Relaxed structures: Ni(001) on YPO4(100) (zircon structure)

The metal film is strained to fit the substrate, and the learned potential PET-MAD placed it. DFT then relaxed the substrate's upper half and the film's two nearest planes, with the rest of the film rigid.

The strained film alone (60 Ni atoms), relaxed in r2SCAN+rVV10:
60
Lattice="0 6.8764 0 -12.0377 0 0 0 0 27.625" pbc="T T F"
Ni -11.228 4.17 16.567
Ni -8.84 4.175 16.56
Ni -6.423 4.16 16.57
Ni -4.022 4.16 16.573
Ni -1.6 4.178 16.567
Ni -10.049 2.02 16.844
Ni -7.638 2.022 16.844
Ni -5.231 2.008 16.844
Ni -2.823 2.025 16.845
Ni -0.41 2.025 16.845
Ni -10.054 6.33 16.843
Ni -7.639 6.31 16.83
Ni -5.233 6.315 16.842
Ni -2.824 6.309 16.833
Ni -0.408 6.322 16.844
Ni -6.438 0.73 18.548
Ni -1.618 0.739 18.546
Ni -11.252 0.734 18.557
Ni -8.844 0.739 18.55
Ni -4.024 0.73 18.554
Ni -11.255 5.32 18.649
Ni -6.441 5.316 18.649
Ni -4.03 5.316 18.647
Ni -11.255 3.028 18.653
Ni -8.844 3.031 18.651
Ni -6.439 3.022 18.652
Ni -4.034 3.023 18.653
Ni -1.627 3.03 18.654
Ni -8.848 5.322 18.652
Ni -1.625 5.322 18.653
Ni -10.049 1.882 20.449
Ni -7.642 1.882 20.449
Ni -5.234 1.882 20.449
Ni -2.827 1.882 20.449
Ni -0.419 1.882 20.449
Ni -10.049 4.174 20.449
Ni -7.642 4.174 20.449
Ni -5.234 4.174 20.449
Ni -2.827 4.174 20.449
Ni -0.419 4.174 20.449
Ni -10.049 6.466 20.449
Ni -7.642 6.466 20.449
Ni -5.234 6.466 20.449
Ni -2.827 6.466 20.449
Ni -0.419 6.466 20.449
Ni -11.253 0.736 22.182
Ni -8.846 0.736 22.182
Ni -6.438 0.736 22.182
Ni -4.031 0.736 22.182
Ni -1.623 0.736 22.182
Ni -11.253 3.028 22.182
Ni -8.846 3.028 22.182
Ni -6.438 3.028 22.182
Ni -4.031 3.028 22.182
Ni -1.623 3.028 22.182
Ni -11.253 5.32 22.182
Ni -8.846 5.32 22.182
Ni -6.438 5.32 22.182
Ni -4.031 5.32 22.182
Ni -1.623 5.32 22.182

The substrate's slab alone (48 O, 12 P and 12 Y atoms), relaxed in r2SCAN+rVV10:
72
Lattice="0 6.8764 0 -12.0377 0 0 0 0 27.625" pbc="T T F"
O -8.037 0 5.5
O -2.018 0 5.5
O -8.517 3.437 5.5
O -2.498 3.437 5.5
P -9.046 0 6.622
P -3.027 0 6.622
O -10.05 1.187 6.608
O -4.031 1.187 6.608
O -6.501 2.251 6.607
O -0.482 2.251 6.607
P -7.507 3.439 6.621
P -1.488 3.439 6.621
O -6.502 4.627 6.606
O -0.484 4.627 6.606
O -10.051 5.688 6.609
O -4.032 5.688 6.609
Y -6.113 0 6.743
Y -0.095 0 6.743
Y -10.44 3.439 6.745
Y -4.421 3.439 6.745
O -8.152 0 7.91
O -2.133 0 7.91
O -8.399 3.438 7.911
O -2.38 3.438 7.911
O -11.499 0 8.936
O -5.48 0 8.936
O -11.072 3.439 8.935
O -5.053 3.439 8.935
P -10.533 0 10.14
Y -7.524 0 10.14
P -4.514 0 10.14
Y -1.505 0 10.14
O -9.574 1.206 10.14
O -3.555 1.206 10.14
O -6.977 2.233 10.14
O -0.959 2.233 10.14
Y -9.028 3.438 10.14
P -6.019 3.438 10.14
Y -3.009 3.438 10.14
P 0 3.438 10.14
O -6.977 4.644 10.14
O -0.959 4.644 10.14
O -9.574 5.671 10.14
O -3.555 5.671 10.14
O -11.499 0 11.346
O -5.481 0 11.346
O -11.072 3.439 11.346
O -5.053 3.439 11.346
O -8.399 3.437 12.37
O -2.38 3.437 12.37
O -8.151 6.874 12.37
O -2.132 6.874 12.37
Y -10.438 3.437 13.537
Y -4.42 3.437 13.537
Y -6.113 6.875 13.538
Y -0.094 6.875 13.538
O -10.05 1.186 13.668
O -4.031 1.186 13.668
O -6.5 2.25 13.673
O -0.481 2.25 13.673
P -7.506 3.437 13.659
P -1.487 3.437 13.659
O -6.502 4.626 13.673
O -0.483 4.626 13.673
O -10.05 5.688 13.673
O -4.031 5.688 13.673
P -9.044 6.875 13.658
P -3.026 6.875 13.658
O -8.036 0.001 14.781
O -2.017 0.001 14.781
O -8.515 3.434 14.78
O -2.497 3.434 14.78

The strained film alone (60 Ni atoms), relaxed in r2SCAN+rVV10:
60
Lattice="0 6.8764 0 -12.0377 0 0 0 0 27.625" pbc="T T F"
Ni -10.54 1.58 16.867
Ni -8.133 1.58 16.867
Ni -5.725 1.58 16.867
Ni -3.318 1.58 16.867
Ni -0.91 1.58 16.867
Ni -10.54 3.872 16.867
Ni -8.133 3.872 16.867
Ni -5.725 3.872 16.867
Ni -3.318 3.872 16.867
Ni -0.91 3.872 16.867
Ni -10.54 6.164 16.867
Ni -8.133 6.164 16.867
Ni -5.725 6.164 16.867
Ni -3.318 6.164 16.867
Ni -0.91 6.164 16.867
Ni -11.744 0.434 18.631
Ni -9.337 0.434 18.631
Ni -6.929 0.434 18.631
Ni -4.522 0.434 18.631
Ni -2.114 0.434 18.631
Ni -11.744 2.726 18.631
Ni -9.337 2.726 18.631
Ni -6.929 2.726 18.631
Ni -4.522 2.726 18.631
Ni -2.114 2.726 18.631
Ni -11.744 5.018 18.631
Ni -9.337 5.018 18.631
Ni -6.929 5.018 18.631
Ni -4.522 5.018 18.631
Ni -2.114 5.018 18.631
Ni -10.541 1.579 20.472
Ni -8.133 1.579 20.472
Ni -5.726 1.579 20.472
Ni -3.318 1.579 20.472
Ni -0.911 1.579 20.472
Ni -10.541 3.871 20.472
Ni -8.133 3.871 20.472
Ni -5.726 3.871 20.472
Ni -3.318 3.871 20.472
Ni -0.911 3.871 20.472
Ni -10.541 6.163 20.472
Ni -8.133 6.163 20.472
Ni -5.726 6.163 20.472
Ni -3.318 6.163 20.472
Ni -0.911 6.163 20.472
Ni -11.745 0.433 22.205
Ni -9.337 0.433 22.205
Ni -6.93 0.433 22.205
Ni -4.522 0.433 22.205
Ni -2.115 0.433 22.205
Ni -11.745 2.725 22.205
Ni -9.337 2.725 22.205
Ni -6.93 2.725 22.205
Ni -4.522 2.725 22.205
Ni -2.115 2.725 22.205
Ni -11.745 5.017 22.205
Ni -9.337 5.017 22.205
Ni -6.93 5.017 22.205
Ni -4.522 5.017 22.205
Ni -2.115 5.017 22.205
